Relaxed structures from a DFT study of these cases:
- butanethiol adsorbed on bare Ru(10-10)
- the reaction BuSH → SBu* + H* (by S-H scission; BuSH = butanethiol) on bare Ru(10-10)
- the reaction BuSH → C4H9S* + H* (by C-H scission; BuSH = butanethiol) on bare Ru(10-10)

They can include metastable forms and reference structures, such as a clean host or a free molecule. Learned potentials proposed many of the starting structures, and made any amorphous part.

A slab (C4H10Ru64S, net moment 0.1 μB), relaxed in r2SCAN+rVV10 with the first 32 atoms held:
79
Lattice="10.788 0 0 -5.394 8.5036 0 0 0 27.5" pbc="T T F"
Ru 0 1.063 6
Ru 2.697 1.063 6
Ru 5.394 1.063 6
Ru 8.091 1.063 6
Ru -2.697 5.315 6
Ru 0 5.315 6
Ru 2.697 5.315 6
Ru 5.394 5.315 6
Ru -1.348 3.189 6.779
Ru 1.348 3.189 6.779
Ru 4.045 3.189 6.779
Ru 6.743 3.189 6.779
Ru -4.045 7.441 6.779
Ru -1.348 7.441 6.779
Ru 1.348 7.441 6.779
Ru 4.045 7.441 6.779
Ru 1.348 1.063 8.336
Ru 4.045 1.063 8.336
Ru 6.743 1.063 8.336
Ru 9.44 1.063 8.336
Ru -1.348 5.315 8.336
Ru 1.348 5.315 8.336
Ru 4.045 5.315 8.336
Ru 6.743 5.315 8.336
Ru 0 3.189 9.114
Ru 2.697 3.189 9.114
Ru 5.394 3.189 9.114
Ru 8.091 3.189 9.114
Ru -2.697 7.441 9.114
Ru 0 7.441 9.114
Ru 2.697 7.441 9.114
Ru 5.394 7.441 9.114
Ru -0.001 1.057 10.702
Ru 2.697 1.056 10.701
Ru 5.392 1.064 10.702
Ru 8.094 1.063 10.703
Ru -2.697 5.322 10.702
Ru -0.002 5.314 10.702
Ru 2.699 5.315 10.703
Ru 5.394 5.321 10.702
Ru -1.348 3.189 11.463
Ru 1.348 3.189 11.462
Ru 4.045 3.19 11.461
Ru 6.743 3.189 11.462
Ru -4.047 7.441 11.481
Ru -1.334 7.44 11.46
Ru 1.348 7.441 11.479
Ru 4.036 7.441 11.47
Ru 1.348 1.088 12.999
Ru 4.049 1.064 13.005
Ru 6.742 1.069 13.013
Ru 9.437 1.065 13.011
Ru -1.347 5.314 13.01
Ru 1.348 5.31 13.013
Ru 4.043 5.313 13.011
Ru 6.742 5.289 12.999
Ru -0.001 3.193 13.693
Ru 2.698 3.193 13.692
Ru 5.393 3.184 13.693
Ru 8.092 3.186 13.693
Ru -2.71 7.441 13.71
Ru 0.018 7.441 13.695
Ru 2.677 7.442 13.697
Ru 5.404 7.437 13.723
S -4.018 7.478 15.605
H 3.241 1.263 16.003
H 5.665 0.792 16.519
H 0.832 1.099 16.463
H -3.929 6.427 16.46
C 1.512 0.334 16.842
H -1.429 7.495 16.758
C 2.929 0.86 16.977
C -1.437 8.346 17.45
C 5.356 0.442 17.51
H 2.897 1.712 17.667
H 0.696 8.212 17.846
H -4.279 8.43 17.775
H 5.393 1.295 18.191
H -1.726 7.951 18.431

A slab (C4H10Ru64S, net moment 0.2 μB), relaxed in r2SCAN+rVV10 with the first 32 atoms held:
79
Lattice="10.788 0 0 -5.394 8.5036 0 0 0 27.5" pbc="T T F"
Ru 0 1.063 6
Ru 2.697 1.063 6
Ru 5.394 1.063 6
Ru 8.091 1.063 6
Ru -2.697 5.315 6
Ru 0 5.315 6
Ru 2.697 5.315 6
Ru 5.394 5.315 6
Ru -1.348 3.189 6.779
Ru 1.348 3.189 6.779
Ru 4.045 3.189 6.779
Ru 6.743 3.189 6.779
Ru -4.045 7.441 6.779
Ru -1.348 7.441 6.779
Ru 1.348 7.441 6.779
Ru 4.045 7.441 6.779
Ru 1.348 1.063 8.336
Ru 4.045 1.063 8.336
Ru 6.743 1.063 8.336
Ru 9.44 1.063 8.336
Ru -1.348 5.315 8.336
Ru 1.348 5.315 8.336
Ru 4.045 5.315 8.336
Ru 6.743 5.315 8.336
Ru 0 3.189 9.114
Ru 2.697 3.189 9.114
Ru 5.394 3.189 9.114
Ru 8.091 3.189 9.114
Ru -2.697 7.441 9.114
Ru 0 7.441 9.114
Ru 2.697 7.441 9.114
Ru 5.394 7.441 9.114
Ru 0.001 1.068 10.702
Ru 2.698 1.07 10.705
Ru 5.391 1.064 10.705
Ru 8.092 1.063 10.702
Ru -2.694 5.316 10.703
Ru 0 5.306 10.702
Ru 2.697 5.308 10.701
Ru 5.393 5.315 10.702
Ru -1.362 3.188 11.459
Ru 1.351 3.188 11.481
Ru 4.052 3.191 11.471
Ru 6.742 3.19 11.476
Ru -4.042 7.442 11.471
Ru -1.349 7.442 11.469
Ru 1.347 7.442 11.464
Ru 4.046 7.441 11.464
Ru 1.351 1.042 13.005
Ru 4.047 1.067 13.013
Ru 6.744 1.062 13.012
Ru 9.437 1.065 13.008
Ru -1.352 5.313 13.002
Ru 1.349 5.337 12.989
Ru 4.048 5.315 13.009
Ru 6.742 5.318 13.013
Ru 0.011 3.182 13.713
Ru 2.685 3.193 13.732
Ru 5.415 3.191 13.699
Ru 8.072 3.188 13.696
Ru -2.7 7.436 13.695
Ru 0.007 7.443 13.687
Ru 2.707 7.447 13.686
Ru 5.388 7.438 13.689
S 1.303 3.377 15.606
H 0.012 7.271 15.944
H -0.901 4.968 15.96
H 1.695 5.629 16.052
H -2.481 6.873 16.08
H 1.219 2.447 16.596
C 1.132 4.895 16.636
C -0.316 5.332 16.815
C -0.462 6.849 16.862
C -1.911 7.297 16.926
H -1.998 8.383 16.88
H 1.661 4.71 17.573
H -0.75 4.878 17.712
H 0.114 7.278 17.689
H -2.402 6.944 17.837

A slab (C4H10Ru64S, net moment 0.4 μB), relaxed in r2SCAN+rVV10 with the first 32 atoms held:
79
Lattice="10.788 0 0 -5.394 8.5036 0 0 0 27.5" pbc="T T F"
Ru 0 1.063 6
Ru 2.697 1.063 6
Ru 5.394 1.063 6
Ru 8.091 1.063 6
Ru -2.697 5.315 6
Ru 0 5.315 6
Ru 2.697 5.315 6
Ru 5.394 5.315 6
Ru -1.348 3.189 6.779
Ru 1.348 3.189 6.779
Ru 4.045 3.189 6.779
Ru 6.743 3.189 6.779
Ru -4.045 7.441 6.779
Ru -1.348 7.441 6.779
Ru 1.348 7.441 6.779
Ru 4.045 7.441 6.779
Ru 1.348 1.063 8.336
Ru 4.045 1.063 8.336
Ru 6.743 1.063 8.336
Ru 9.44 1.063 8.336
Ru -1.348 5.315 8.336
Ru 1.348 5.315 8.336
Ru 4.045 5.315 8.336
Ru 6.743 5.315 8.336
Ru 0 3.189 9.114
Ru 2.697 3.189 9.114
Ru 5.394 3.189 9.114
Ru 8.091 3.189 9.114
Ru -2.697 7.441 9.114
Ru 0 7.441 9.114
Ru 2.697 7.441 9.114
Ru 5.394 7.441 9.114
Ru -0.001 1.057 10.701
Ru 2.696 1.064 10.7
Ru 5.392 1.062 10.706
Ru 8.092 1.053 10.705
Ru -2.701 5.316 10.702
Ru -0.002 5.313 10.698
Ru 2.696 5.325 10.7
Ru 5.394 5.33 10.702
Ru 1.336 7.437 11.448
Ru -1.356 3.187 11.476
Ru 1.349 3.186 11.474
Ru 4.047 3.187 11.467
Ru 6.743 3.187 11.477
Ru -4.031 7.446 11.453
Ru -1.344 7.438 11.466
Ru 4.04 7.444 11.478
Ru 6.752 1.031 13.008
Ru 1.35 1.055 13.01
Ru 4.048 1.058 13.006
Ru 9.431 1.074 13.008
Ru -1.344 5.318 13.005
Ru 1.351 5.33 13.008
Ru 4.045 5.308 12.985
Ru 6.736 5.332 12.999
Ru 0.004 3.199 13.682
Ru 2.686 3.198 13.679
Ru 5.389 3.183 13.673
Ru 8.089 3.195 13.69
Ru -2.665 7.418 13.721
Ru -0.022 7.442 13.701
Ru 2.724 7.439 13.758
Ru 5.357 7.444 13.78
H -4.031 8.363 14.576
H 3.673 4.911 15.694
S 4.019 7.287 15.712
H 5.301 3.228 15.761
H 7.819 3.763 15.886
H 6.223 5.599 15.88
C 4.148 5.586 16.419
H 7.389 2.177 16.6
C 7.26 3.255 16.701
C 5.797 3.663 16.67
C 5.594 5.173 16.672
H 3.546 5.588 17.331
H 5.248 3.183 17.487
H 7.746 3.58 17.625
H 5.952 5.595 17.617

A slab (C4H10Ru64S, net moment 0.6 μB), relaxed in r2SCAN+rVV10 with the first 32 atoms held:
79
Lattice="10.788 0 0 -5.394 8.5036 0 0 0 27.5" pbc="T T F"
Ru 0 1.063 6
Ru 2.697 1.063 6
Ru 5.394 1.063 6
Ru 8.091 1.063 6
Ru -2.697 5.315 6
Ru 0 5.315 6
Ru 2.697 5.315 6
Ru 5.394 5.315 6
Ru -1.348 3.189 6.779
Ru 1.348 3.189 6.779
Ru 4.045 3.189 6.779
Ru 6.743 3.189 6.779
Ru -4.045 7.441 6.779
Ru -1.348 7.441 6.779
Ru 1.348 7.441 6.779
Ru 4.045 7.441 6.779
Ru 1.348 1.063 8.336
Ru 4.045 1.063 8.336
Ru 6.743 1.063 8.336
Ru 9.44 1.063 8.336
Ru -1.348 5.315 8.336
Ru 1.348 5.315 8.336
Ru 4.045 5.315 8.336
Ru 6.743 5.315 8.336
Ru 0 3.189 9.114
Ru 2.697 3.189 9.114
Ru 5.394 3.189 9.114
Ru 8.091 3.189 9.114
Ru -2.697 7.441 9.114
Ru 0 7.441 9.114
Ru 2.697 7.441 9.114
Ru 5.394 7.441 9.114
Ru 0.004 1.062 10.704
Ru 2.697 1.057 10.705
Ru 5.393 1.055 10.703
Ru 8.089 1.066 10.702
Ru -2.697 5.32 10.702
Ru 0.001 5.322 10.704
Ru 2.695 5.314 10.705
Ru 5.394 5.316 10.703
Ru -1.342 3.189 11.465
Ru 1.349 3.19 11.472
Ru 4.045 3.19 11.47
Ru 6.736 3.189 11.466
Ru -4.057 7.441 11.461
Ru -1.349 7.439 11.481
Ru 1.359 7.442 11.466
Ru 4.045 7.443 11.476
Ru 1.343 1.062 13.008
Ru 4.047 1.086 12.995
Ru 6.745 1.062 13.01
Ru 9.439 1.066 13.012
Ru -1.35 5.291 13.001
Ru 1.348 5.318 13.006
Ru 4.049 5.315 13.009
Ru 6.742 5.317 13.009
Ru -0.015 3.184 13.688
Ru 2.694 3.195 13.705
Ru 5.41 3.192 13.684
Ru 8.089 3.186 13.687
Ru -2.685 7.441 13.718
Ru -0.008 7.433 13.722
Ru 2.717 7.443 13.697
Ru 5.376 7.44 13.696
S -1.363 7.561 15.599
H 2.103 3.382 15.783
H 1.943 0.901 16.128
H 4.475 1.283 16.089
H 3.841 3.372 16.272
C 2.814 3.437 16.643
H -1.436 6.598 16.559
C 3.969 0.527 16.694
C 2.548 0.931 17.044
H 2.684 4.438 17.055
H 4.584 0.304 17.569
C 2.47 2.338 17.64
H 2.116 0.202 17.735
H 1.453 2.495 18.008
H 3.131 2.416 18.511

A slab (C4H10Ru64S, net moment 0.9 μB), relaxed in r2SCAN+rVV10 with the first 32 atoms held:
79
Lattice="10.788 0 0 -5.394 8.5036 0 0 0 27.5" pbc="T T F"
Ru 0 1.063 6
Ru 2.697 1.063 6
Ru 5.394 1.063 6
Ru 8.091 1.063 6
Ru -2.697 5.315 6
Ru 0 5.315 6
Ru 2.697 5.315 6
Ru 5.394 5.315 6
Ru -1.348 3.189 6.779
Ru 1.348 3.189 6.779
Ru 4.045 3.189 6.779
Ru 6.743 3.189 6.779
Ru -4.045 7.441 6.779
Ru -1.348 7.441 6.779
Ru 1.348 7.441 6.779
Ru 4.045 7.441 6.779
Ru 1.348 1.063 8.336
Ru 4.045 1.063 8.336
Ru 6.743 1.063 8.336
Ru 9.44 1.063 8.336
Ru -1.348 5.315 8.336
Ru 1.348 5.315 8.336
Ru 4.045 5.315 8.336
Ru 6.743 5.315 8.336
Ru 0 3.189 9.114
Ru 2.697 3.189 9.114
Ru 5.394 3.189 9.114
Ru 8.091 3.189 9.114
Ru -2.697 7.441 9.114
Ru 0 7.441 9.114
Ru 2.697 7.441 9.114
Ru 5.394 7.441 9.114
Ru 0.001 1.053 10.7
Ru 2.696 1.061 10.702
Ru 5.394 1.065 10.699
Ru 8.09 1.055 10.7
Ru -2.7 5.318 10.698
Ru -0.004 5.313 10.701
Ru 2.699 5.329 10.702
Ru 5.393 5.324 10.702
Ru 1.332 7.442 11.446
Ru -1.353 3.19 11.466
Ru 1.352 3.188 11.471
Ru 4.041 3.19 11.467
Ru 6.745 3.194 11.475
Ru -4.032 7.44 11.453
Ru -1.343 7.441 11.469
Ru 4.044 7.449 11.48
Ru 1.337 1.039 13.006
Ru 6.747 1.043 13.002
Ru 4.048 1.062 13.004
Ru 9.441 1.079 13.002
Ru -1.343 5.316 13.009
Ru 1.354 5.329 13.007
Ru 4.039 5.311 12.987
Ru 6.749 5.318 13.008
Ru 0.004 3.195 13.677
Ru 2.68 3.185 13.68
Ru 5.392 3.185 13.688
Ru 8.101 3.184 13.683
Ru -0.022 7.43 13.698
Ru -2.659 7.469 13.722
Ru 2.713 7.457 13.743
Ru 5.349 7.449 13.81
H -4.05 6.533 14.562
H 3.635 4.977 15.538
S 3.971 7.334 15.705
H 5.547 3.394 15.757
C 3.93 5.623 16.38
H 6.081 5.631 16.474
C 5.413 3.63 16.847
H 3.329 3.014 16.877
C 5.244 5.142 16.98
H 3.108 5.613 17.099
H 4.468 1.728 17.256
H 6.364 3.326 17.294
C 4.269 2.792 17.389
H 5.301 5.425 18.036
H 4.123 2.984 18.456

A slab (C4H10Ru64S, net moment 0.2 μB), relaxed in r2SCAN+rVV10 with the first 32 atoms held:
79
Lattice="10.788 0 0 -5.394 8.5036 0 0 0 27.5" pbc="T T F"
Ru 0 1.063 6
Ru 2.697 1.063 6
Ru 5.394 1.063 6
Ru 8.091 1.063 6
Ru -2.697 5.315 6
Ru 0 5.315 6
Ru 2.697 5.315 6
Ru 5.394 5.315 6
Ru -1.348 3.189 6.779
Ru 1.348 3.189 6.779
Ru 4.045 3.189 6.779
Ru 6.743 3.189 6.779
Ru -4.045 7.441 6.779
Ru -1.348 7.441 6.779
Ru 1.348 7.441 6.779
Ru 4.045 7.441 6.779
Ru 1.348 1.063 8.336
Ru 4.045 1.063 8.336
Ru 6.743 1.063 8.336
Ru 9.44 1.063 8.336
Ru -1.348 5.315 8.336
Ru 1.348 5.315 8.336
Ru 4.045 5.315 8.336
Ru 6.743 5.315 8.336
Ru 0 3.189 9.114
Ru 2.697 3.189 9.114
Ru 5.394 3.189 9.114
Ru 8.091 3.189 9.114
Ru -2.697 7.441 9.114
Ru 0 7.441 9.114
Ru 2.697 7.441 9.114
Ru 5.394 7.441 9.114
Ru -0.001 1.056 10.701
Ru 2.698 1.055 10.702
Ru 5.392 1.064 10.703
Ru 8.093 1.063 10.703
Ru -2.698 5.32 10.702
Ru -0.001 5.314 10.702
Ru 2.701 5.316 10.705
Ru 5.393 5.321 10.704
Ru -1.349 3.189 11.464
Ru 1.35 3.19 11.464
Ru 4.047 3.19 11.469
Ru 6.739 3.19 11.47
Ru -4.048 7.439 11.481
Ru -1.335 7.44 11.46
Ru 1.349 7.442 11.477
Ru 4.038 7.442 11.471
Ru 1.348 1.086 12.989
Ru 4.05 1.062 13.002
Ru 6.743 1.066 13.012
Ru 9.437 1.064 13.009
Ru -1.347 5.316 13.008
Ru 1.346 5.313 13.012
Ru 4.044 5.318 13.012
Ru 6.741 5.293 13.005
Ru -0.009 3.195 13.686
Ru 2.69 3.191 13.688
Ru 5.397 3.184 13.695
Ru 8.097 3.186 13.69
Ru -2.708 7.434 13.713
Ru 0.02 7.439 13.695
Ru 2.677 7.444 13.699
Ru 5.406 7.445 13.731
S -4.003 7.629 15.604
H 2.68 3.016 15.946
H 3.594 0.714 15.971
H 0.995 1.376 16.054
H 5.175 2.607 16.1
C 1.557 0.641 16.638
H -3.92 6.697 16.593
C 3.005 1.08 16.822
C 3.15 2.597 16.866
C 4.599 3.045 16.934
H 4.688 4.13 16.872
H 1.027 0.453 17.573
H 3.434 0.629 17.722
H 2.57 3.028 17.689
H 5.082 2.706 17.854

A slab (C4H10Ru64S, net moment 0.2 μB), relaxed in r2SCAN+rVV10 with the first 32 atoms held:
79
Lattice="10.788 0 0 -5.394 8.5036 0 0 0 27.5" pbc="T T F"
Ru 0 1.063 6
Ru 2.697 1.063 6
Ru 5.394 1.063 6
Ru 8.091 1.063 6
Ru -2.697 5.315 6
Ru 0 5.315 6
Ru 2.697 5.315 6
Ru 5.394 5.315 6
Ru -1.348 3.189 6.779
Ru 1.348 3.189 6.779
Ru 4.045 3.189 6.779
Ru 6.743 3.189 6.779
Ru -4.045 7.441 6.779
Ru -1.348 7.441 6.779
Ru 1.348 7.441 6.779
Ru 4.045 7.441 6.779
Ru 1.348 1.063 8.336
Ru 4.045 1.063 8.336
Ru 6.743 1.063 8.336
Ru 9.44 1.063 8.336
Ru -1.348 5.315 8.336
Ru 1.348 5.315 8.336
Ru 4.045 5.315 8.336
Ru 6.743 5.315 8.336
Ru 0 3.189 9.114
Ru 2.697 3.189 9.114
Ru 5.394 3.189 9.114
Ru 8.091 3.189 9.114
Ru -2.697 7.441 9.114
Ru 0 7.441 9.114
Ru 2.697 7.441 9.114
Ru 5.394 7.441 9.114
Ru -0.001 1.071 10.703
Ru 2.694 1.075 10.704
Ru 5.395 1.061 10.704
Ru 8.09 1.059 10.702
Ru -2.695 5.314 10.703
Ru -0.002 5.305 10.703
Ru 2.695 5.314 10.7
Ru 5.396 5.321 10.7
Ru 4.063 3.194 11.443
Ru -1.359 3.183 11.456
Ru 1.348 3.195 11.484
Ru 6.742 3.188 11.475
Ru -4.034 7.439 11.458
Ru -1.349 7.438 11.476
Ru 1.333 7.44 11.467
Ru 4.045 7.442 11.483
Ru 1.354 1.052 12.987
Ru 4.041 1.082 12.999
Ru 6.741 1.062 13.01
Ru 9.443 1.085 13.02
Ru -1.341 5.287 13.005
Ru 1.342 5.338 13.002
Ru 4.04 5.291 13.004
Ru 6.74 5.319 13.003
Ru 2.673 3.206 13.738
Ru 5.413 3.187 13.694
Ru 8.067 3.19 13.702
Ru -2.699 7.44 13.678
Ru 2.716 7.426 13.703
Ru 5.37 7.421 13.699
Ru -0.007 7.454 13.694
Ru 0.038 3.19 13.762
H 4.053 8.257 14.673
H 1.049 0.699 15.724
S 1.4 3.074 15.693
H -2.735 7.521 15.769
H -0.205 8.049 15.84
H 3.607 1.381 15.851
C 1.542 1.384 16.426
H -0.635 6.458 16.553
C 2.989 0.966 16.658
C -0.754 7.536 16.661
C -2.213 7.957 16.663
H 0.958 1.404 17.349
H -2.746 7.488 17.497
H 3.367 1.392 17.593
H -0.243 7.853 17.574
